Relaxed structures: R-3m SrCN2(01-12) on Pmc21 AlGaN2(100) [wurtzite (11-20)]

4 cells of SrCN2(01-12) on 3 of AlGaN2(100), with [01-1-1] along [010]; the film is strained by −1.8% and −3.5% in the plane and +2.4% along its normal. The learned potential PET-MAD placed the film on the substrate, for up to three pairs of terminations. DFT then relaxed up to 6 Å on each side of the interface, with the rest of the substrate held and the rest of the film rigid, and the same atoms of each slab alone.

The interface (36 Al, 24 C, 36 Ga, 120 N and 24 Sr atoms), relaxed in r2SCAN+rVV10:
240
Lattice="0 5.4351 0 -15.2632 0 0 0 0 50.4" pbc="T T F"
N -14.648 0.947 7.122
N -9.56 0.947 7.122
N -4.472 0.947 7.122
N -12.105 4.485 7.122
N -7.017 4.485 7.122
N -1.93 4.485 7.122
Ga -12.839 0.736 7.302
Ga -7.752 0.736 7.302
Ga -2.664 0.736 7.302
Ga -10.296 4.695 7.301
Ga -5.208 4.695 7.301
Ga -0.12 4.695 7.301
Al -15.259 1.836 8.63
Al -10.171 1.836 8.63
Al -5.084 1.836 8.63
Al -12.718 3.597 8.629
Al -7.631 3.597 8.629
Al -2.543 3.597 8.629
N -12.06 1.845 8.654
N -6.972 1.845 8.654
N -1.884 1.845 8.654
N -14.607 3.588 8.655
N -9.519 3.588 8.655
N -4.431 3.588 8.655
N -14.685 0.953 10.232
N -9.597 0.953 10.232
N -4.509 0.953 10.232
N -12.142 4.481 10.231
N -7.054 4.481 10.231
N -1.966 4.481 10.231
Ga -12.723 0.906 10.255
Ga -7.635 0.906 10.255
Ga -2.547 0.906 10.255
Ga -10.18 4.528 10.255
Ga -5.092 4.528 10.255
Ga -0.004 4.528 10.255
N -12.069 1.85 11.805
Al -10.177 1.818 11.806
N -6.981 1.85 11.805
Al -5.09 1.818 11.806
N -1.894 1.85 11.805
Al -0.002 1.818 11.806
N -14.614 3.585 11.805
Al -12.722 3.617 11.806
N -9.526 3.585 11.805
Al -7.634 3.617 11.806
N -4.438 3.585 11.805
Al -2.546 3.617 11.806
N -14.683 0.944 13.374
Ga -12.722 0.915 13.374
N -9.595 0.944 13.374
Ga -7.634 0.915 13.374
N -4.507 0.944 13.374
Ga -2.546 0.915 13.374
N -12.139 4.491 13.374
Ga -10.178 4.52 13.374
N -7.051 4.491 13.374
Ga -5.09 4.52 13.374
N -1.963 4.491 13.374
Ga -0.002 4.52 13.374
Al -10.176 1.816 14.945
Al -5.088 1.816 14.945
Al 0 1.816 14.945
N -12.064 1.854 14.945
N -6.976 1.854 14.945
N -1.889 1.854 14.945
N -14.608 3.581 14.945
Al -12.72 3.619 14.945
N -9.52 3.581 14.945
Al -7.632 3.619 14.945
N -4.433 3.581 14.945
Al -2.544 3.619 14.945
N -14.683 0.944 16.515
Ga -12.722 0.915 16.515
N -9.595 0.944 16.515
Ga -7.634 0.915 16.515
N -4.507 0.944 16.515
Ga -2.546 0.915 16.515
N -12.139 4.491 16.515
Ga -10.178 4.52 16.515
N -7.051 4.491 16.515
Ga -5.09 4.52 16.515
N -1.963 4.491 16.515
Ga -0.002 4.52 16.515
Al -10.176 1.816 18.086
Al -5.088 1.816 18.086
Al 0 1.816 18.086
N -12.064 1.854 18.086
N -6.976 1.854 18.086
N -1.889 1.854 18.086
N -14.608 3.581 18.086
Al -12.72 3.619 18.086
N -9.52 3.581 18.086
Al -7.632 3.619 18.086
N -4.433 3.581 18.086
Al -2.544 3.619 18.086
N -14.666 0.923 19.62
N -9.589 0.938 19.645
N -4.497 0.926 19.634
Ga -12.706 0.918 19.669
Ga -7.632 0.918 19.664
Ga -2.54 0.913 19.663
N -12.136 4.494 19.669
Ga -10.176 4.516 19.668
N -7.051 4.495 19.66
Ga -5.094 4.51 19.66
N -1.959 4.492 19.661
Ga 0.001 4.511 19.654
Al -15.251 1.804 21.144
Al -10.173 1.823 21.191
Al -5.091 1.806 21.168
N -1.881 1.848 21.238
N -12.062 1.857 21.247
N -6.98 1.858 21.236
N -14.61 3.572 21.216
N -9.532 3.597 21.247
Al -7.636 3.632 21.245
N -4.436 3.571 21.227
Al -2.544 3.62 21.237
Al -12.71 3.633 21.26
N -14.641 0.884 22.697
N -4.493 0.901 22.739
N -9.591 0.93 22.769
N -7.022 4.53 22.8
Ga -5.07 4.502 22.844
N -1.97 4.516 22.811
Ga -0.016 4.507 22.811
Ga -12.686 0.941 22.884
Ga -7.641 0.935 22.856
Ga -2.549 0.928 22.863
N -12.145 4.516 22.859
Ga -10.174 4.528 22.89
Al -0.147 1.959 23.918
Al -5.245 1.972 24.005
Al -10.27 2.032 24.071
N -14.67 3.515 24.338
Al -7.603 3.651 24.349
N -12.036 1.926 24.418
N -6.985 1.881 24.393
N -1.86 1.869 24.396
N -4.387 3.499 24.366
Al -12.839 3.612 24.382
N -9.431 3.574 24.385
Al -2.551 3.598 24.354
N -6.88 4.281 26.026
N -2.218 4.314 26.134
N -12.743 4.337 26.155
C -13.369 5.226 26.727
C -6.303 5.157 26.658
C -2.256 5.395 26.747
Sr -7.977 2.088 26.947
Sr -0.306 2.721 26.855
Sr -4.248 2.77 26.953
Sr -11.708 2.169 27.051
N -5.738 0.582 27.332
N -13.948 0.684 27.337
N -2.287 0.976 27.41
N -9.85 0.6 27.472
C -9.825 4.795 27.541
N -9.796 3.599 27.677
N -0.274 2.666 29.409
N -7.695 2.505 29.542
N -4.168 2.633 29.478
N -11.92 2.521 29.639
Sr -5.966 0.827 30.046
C -0.334 3.717 30.046
Sr -13.713 0.884 30.052
Sr -9.82 1.021 30.073
Sr -2.202 1.063 30.053
C -11.831 3.639 30.131
C -7.813 3.6 30.082
C -4.08 3.696 30.09
N -7.928 4.698 30.627
N -11.746 4.761 30.627
N -3.989 4.762 30.684
N -0.397 4.768 30.671
N -13.65 1.271 32.654
N -9.834 1.271 32.654
N -6.018 1.271 32.654
N -2.202 1.271 32.654
C -13.65 2.354 33.237
C -9.834 2.354 33.237
C -6.018 2.354 33.237
C -2.203 2.354 33.237
Sr -11.742 5.072 33.236
Sr -7.926 5.072 33.236
Sr -4.11 5.072 33.236
Sr -0.294 5.072 33.236
N -13.649 3.438 33.818
N -9.834 3.438 33.818
N -6.018 3.438 33.818
N -2.202 3.438 33.818
N -11.742 5.32 35.846
N -7.926 5.32 35.846
N -4.11 5.32 35.846
N -0.294 5.32 35.846
C -11.742 0.968 36.428
C -7.926 0.968 36.428
C -4.11 0.968 36.428
C -0.295 0.968 36.428
Sr -13.65 3.686 36.428
Sr -9.834 3.686 36.428
Sr -6.018 3.686 36.428
Sr -2.202 3.686 36.428
N -11.742 2.052 37.01
N -7.926 2.052 37.01
N -4.11 2.052 37.01
N -0.294 2.052 37.01
N -13.65 4.008 39.018
N -9.834 4.008 39.018
N -6.019 4.008 39.018
N -2.203 4.008 39.018
Sr -11.741 2.369 39.636
Sr -7.925 2.369 39.636
Sr -4.109 2.369 39.636
Sr -0.293 2.369 39.636
C -13.65 5.081 39.61
C -9.834 5.081 39.61
C -6.019 5.081 39.61
C -2.203 5.081 39.61
N -13.65 0.722 40.197
N -9.834 0.722 40.197
N -6.018 0.722 40.197
N -2.203 0.722 40.197
N -11.737 2.629 42.258
N -7.921 2.629 42.258
N -4.105 2.629 42.258
N -0.289 2.629 42.258
Sr -13.645 0.975 42.741
Sr -9.829 0.975 42.741
Sr -6.013 0.975 42.741
Sr -2.197 0.975 42.741
C -11.738 3.756 42.77
C -7.922 3.756 42.77
C -4.106 3.756 42.77
C -0.29 3.756 42.77
N -11.738 4.867 43.265
N -7.922 4.867 43.265
N -4.106 4.867 43.265
N -0.291 4.867 43.265

The strained slab of R-3m SrCN2(01-12) alone (24 C, 48 N and 24 Sr atoms), relaxed in r2SCAN+rVV10:
96
Lattice="0 5.4351 0 -15.2632 0 0 0 0 30.24" pbc="T T F"
N -13.642 3.847 6.697
N -9.826 3.847 6.698
N -6.01 3.847 6.697
N -2.195 3.847 6.697
Sr -11.734 2.303 7.219
Sr -7.918 2.303 7.219
Sr -4.102 2.303 7.219
Sr -0.286 2.303 7.219
C -13.642 4.955 7.206
C -9.826 4.955 7.206
C -6.01 4.955 7.206
C -2.195 4.955 7.205
N -13.642 0.648 7.717
N -9.827 0.649 7.717
N -6.01 0.648 7.717
N -2.194 0.648 7.717
N -11.735 2.558 9.758
N -7.918 2.557 9.757
N -4.102 2.557 9.757
N -0.287 2.557 9.757
Sr -13.643 0.91 10.33
Sr -9.827 0.91 10.33
Sr -6.011 0.91 10.33
Sr -2.195 0.909 10.33
C -11.735 3.633 10.353
C -7.919 3.633 10.352
C -4.103 3.633 10.352
C -0.287 3.633 10.352
N -11.735 4.707 10.945
N -7.919 4.707 10.945
N -4.104 4.707 10.945
N -0.287 4.706 10.945
N -13.64 1.241 12.947
N -9.824 1.241 12.947
N -6.009 1.241 12.947
N -2.193 1.241 12.947
C -13.64 2.325 13.53
C -9.825 2.325 13.53
C -6.009 2.325 13.53
C -2.193 2.325 13.53
Sr -11.732 5.043 13.529
Sr -7.916 5.043 13.529
Sr -4.101 5.043 13.529
Sr -0.285 5.043 13.529
N -13.64 3.408 14.111
N -9.824 3.408 14.111
N -6.008 3.408 14.111
N -2.193 3.408 14.111
N -11.732 5.29 16.139
N -7.917 5.29 16.139
N -4.101 5.29 16.139
N -0.285 5.29 16.139
C -11.733 0.938 16.721
C -7.917 0.938 16.721
C -4.101 0.938 16.721
C -0.285 0.938 16.721
Sr -13.64 3.656 16.72
Sr -9.824 3.656 16.72
Sr -6.008 3.656 16.72
Sr -2.193 3.656 16.72
N -11.732 2.022 17.303
N -7.916 2.022 17.303
N -4.101 2.022 17.303
N -0.285 2.022 17.303
N -13.641 3.979 19.311
N -9.825 3.979 19.311
N -6.009 3.979 19.311
N -2.193 3.979 19.311
Sr -11.731 2.339 19.929
Sr -7.916 2.339 19.929
Sr -4.1 2.339 19.929
Sr -0.284 2.339 19.929
C -13.641 5.051 19.903
C -9.825 5.051 19.903
C -6.009 5.051 19.903
C -2.193 5.051 19.903
N -13.64 0.692 20.49
N -9.825 0.692 20.49
N -6.009 0.692 20.49
N -2.193 0.692 20.49
N -11.727 2.599 22.55
N -7.912 2.599 22.55
N -4.096 2.599 22.55
N -0.28 2.599 22.55
Sr -13.635 0.945 23.034
Sr -9.819 0.945 23.034
Sr -6.003 0.945 23.034
Sr -2.188 0.945 23.034
C -11.728 3.726 23.063
C -7.912 3.726 23.063
C -4.096 3.726 23.063
C -0.281 3.726 23.063
N -11.729 4.837 23.558
N -7.913 4.837 23.558
N -4.097 4.837 23.558
N -0.281 4.837 23.558

The interface (36 Al, 24 C, 36 Ga, 120 N and 24 Sr atoms), relaxed in r2SCAN+rVV10:
240
Lattice="0 5.4351 0 -15.2632 0 0 0 0 50.4" pbc="T T F"
N -12.029 1.844 7.17
N -6.941 1.844 7.17
N -1.853 1.844 7.17
N -14.574 3.591 7.17
N -9.486 3.591 7.17
N -4.398 3.591 7.17
Al -10.269 1.993 7.382
Al -5.181 1.993 7.382
Al -0.094 1.993 7.382
Al -12.814 3.441 7.385
Al -7.726 3.441 7.385
Al -2.639 3.441 7.385
N -14.666 0.937 8.738
Ga -12.71 0.9 8.686
N -9.578 0.937 8.738
Ga -7.622 0.9 8.686
N -4.49 0.937 8.738
Ga -2.534 0.9 8.686
Ga -15.253 4.534 8.688
N -12.123 4.497 8.74
Ga -10.166 4.534 8.688
N -7.035 4.497 8.74
Ga -5.078 4.534 8.688
N -1.947 4.497 8.74
Al -15.261 1.819 10.329
N -12.069 1.841 10.304
Al -10.173 1.819 10.329
N -6.981 1.841 10.304
Al -5.085 1.819 10.329
N -1.893 1.841 10.304
N -14.613 3.593 10.304
Al -12.718 3.615 10.33
N -9.526 3.593 10.304
Al -7.63 3.615 10.33
N -4.438 3.593 10.304
Al -2.542 3.615 10.33
N -14.675 0.94 11.882
Ga -12.716 0.913 11.878
N -9.587 0.94 11.882
Ga -7.629 0.913 11.878
N -4.5 0.94 11.882
Ga -2.541 0.913 11.878
Ga -15.26 4.521 11.878
N -12.131 4.494 11.882
Ga -10.172 4.521 11.878
N -7.043 4.494 11.882
Ga -5.084 4.521 11.878
N -1.956 4.494 11.882
Al -10.176 1.816 13.447
Al -5.088 1.816 13.447
Al 0 1.816 13.447
N -12.064 1.854 13.447
N -6.976 1.854 13.447
N -1.889 1.854 13.447
N -14.608 3.581 13.447
Al -12.72 3.619 13.447
N -9.52 3.581 13.447
Al -7.632 3.619 13.447
N -4.433 3.581 13.447
Al -2.544 3.619 13.447
N -14.683 0.944 15.018
Ga -12.722 0.915 15.018
N -9.595 0.944 15.018
Ga -7.634 0.915 15.018
N -4.507 0.944 15.018
Ga -2.546 0.915 15.018
N -12.139 4.491 15.018
Ga -10.178 4.52 15.018
N -7.051 4.491 15.018
Ga -5.09 4.52 15.018
N -1.963 4.491 15.018
Ga -0.002 4.52 15.018
Al -10.176 1.816 16.588
Al -5.088 1.816 16.588
Al 0 1.816 16.588
N -12.064 1.854 16.588
N -6.976 1.854 16.588
N -1.889 1.854 16.588
N -14.608 3.581 16.588
Al -12.72 3.619 16.588
N -9.52 3.581 16.588
Al -7.632 3.619 16.588
N -4.433 3.581 16.588
Al -2.544 3.619 16.588
N -14.683 0.944 18.159
Ga -12.722 0.915 18.159
N -9.595 0.944 18.159
Ga -7.634 0.915 18.159
N -4.507 0.944 18.159
Ga -2.546 0.915 18.159
N -12.139 4.491 18.159
Ga -10.178 4.52 18.159
N -7.051 4.491 18.159
Ga -5.09 4.52 18.159
N -1.963 4.491 18.159
Ga -0.002 4.52 18.159
Al -15.253 1.816 19.74
N -12.069 1.844 19.729
Al -10.179 1.818 19.733
Al -5.087 1.829 19.723
N -6.979 1.855 19.721
N -1.882 1.853 19.714
N -14.613 3.588 19.747
Al -12.721 3.614 19.732
N -9.531 3.589 19.74
Al -7.643 3.62 19.725
N -4.434 3.595 19.732
Al -2.542 3.617 19.719
Ga -2.541 0.897 21.244
N -14.675 0.946 21.314
Ga -12.718 0.889 21.281
N -9.599 0.95 21.302
Ga -7.647 0.9 21.256
N -4.499 0.966 21.285
Ga -15.255 4.516 21.342
N -12.146 4.465 21.301
Ga -10.186 4.52 21.332
N -7.054 4.486 21.285
Ga -5.098 4.545 21.3
N -1.955 4.481 21.276
N -1.862 1.842 22.836
Al -2.561 3.585 22.84
Al -15.236 1.818 22.926
N -12.062 1.821 22.883
Al -10.172 1.837 22.902
N -6.968 1.833 22.856
Al -5.083 1.867 22.871
Al -12.707 3.579 22.917
N -9.5 3.593 22.906
Al -7.619 3.59 22.879
N -4.443 3.624 22.88
N -14.611 3.591 22.962
Ga -7.768 0.679 24.147
Ga -2.689 0.694 24.097
Ga -12.822 0.651 24.208
N -9.569 0.984 24.429
N -4.467 1.047 24.392
N -12.036 4.446 24.382
N -2.022 4.449 24.359
N -6.978 4.463 24.384
Ga -5.109 4.678 24.41
N -14.648 0.929 24.456
Ga -10.172 4.59 24.468
Ga -0.135 4.593 24.471
N -9.275 4.043 26.237
N -4.761 4.251 26.377
N -0.273 4.079 26.457
Sr -6.783 2.722 26.726
Sr -2.788 2.736 26.727
Sr -10.506 1.953 26.832
C -8.778 5.002 26.842
Sr -14.29 1.993 26.938
C -4.776 5.364 26.948
C -0.788 5.076 26.976
N -12.376 3.454 27.319
N -12.398 0.46 27.439
N -8.268 0.524 27.398
N -1.299 0.648 27.432
C -12.39 4.655 27.373
N -4.796 1.018 27.467
N -6.773 2.764 29.292
N -2.802 2.786 29.307
N -14.401 2.523 29.536
N -10.35 2.509 29.457
Sr -8.523 0.926 30.015
Sr -12.384 0.969 30.007
Sr -1.02 0.985 30.045
Sr -4.775 1.212 30.019
C -14.379 3.637 30.047
C -10.399 3.603 30.008
C -6.66 3.798 29.951
C -2.892 3.826 29.959
N -10.447 4.701 30.569
N -14.358 4.755 30.567
N -6.543 4.827 30.608
N -2.985 4.862 30.611
N -12.398 1.313 32.606
N -8.583 1.313 32.606
N -4.767 1.313 32.606
N -0.951 1.313 32.606
C -12.399 2.396 33.188
C -8.583 2.396 33.188
C -4.767 2.396 33.188
C -0.951 2.396 33.188
Sr -14.306 5.114 33.188
Sr -10.49 5.114 33.188
Sr -6.675 5.114 33.188
Sr -2.859 5.114 33.188
N -12.398 3.48 33.77
N -8.582 3.48 33.77
N -4.767 3.48 33.77
N -0.951 3.48 33.77
N -14.306 5.362 35.797
N -10.491 5.362 35.797
N -6.675 5.362 35.797
N -2.859 5.362 35.797
C -14.306 1.01 36.38
C -10.491 1.01 36.38
C -6.675 1.01 36.38
C -2.859 1.01 36.38
Sr -12.398 3.728 36.379
Sr -8.582 3.728 36.379
Sr -4.767 3.728 36.379
Sr -0.951 3.728 36.379
N -14.306 2.094 36.961
N -10.49 2.094 36.961
N -6.675 2.094 36.961
N -2.859 2.094 36.961
N -12.399 4.05 38.97
N -8.583 4.05 38.97
N -4.767 4.05 38.97
N -0.951 4.05 38.97
Sr -14.305 2.411 39.587
Sr -10.49 2.411 39.587
Sr -6.674 2.411 39.587
Sr -2.858 2.411 39.587
C -12.399 5.123 39.561
C -8.583 5.123 39.561
C -4.767 5.123 39.561
C -0.951 5.123 39.561
N -12.399 0.764 40.149
N -8.583 0.764 40.149
N -4.767 0.764 40.149
N -0.951 0.764 40.149
N -14.301 2.671 42.209
N -10.486 2.671 42.209
N -6.67 2.671 42.209
N -2.854 2.671 42.209
Sr -12.393 1.017 42.693
Sr -8.577 1.017 42.693
Sr -4.761 1.017 42.693
Sr -0.946 1.017 42.693
C -14.302 3.798 42.722
C -10.486 3.798 42.722
C -6.67 3.798 42.722
C -2.855 3.798 42.722
N -14.303 4.909 43.217
N -10.487 4.909 43.217
N -6.671 4.909 43.217
N -2.855 4.909 43.217
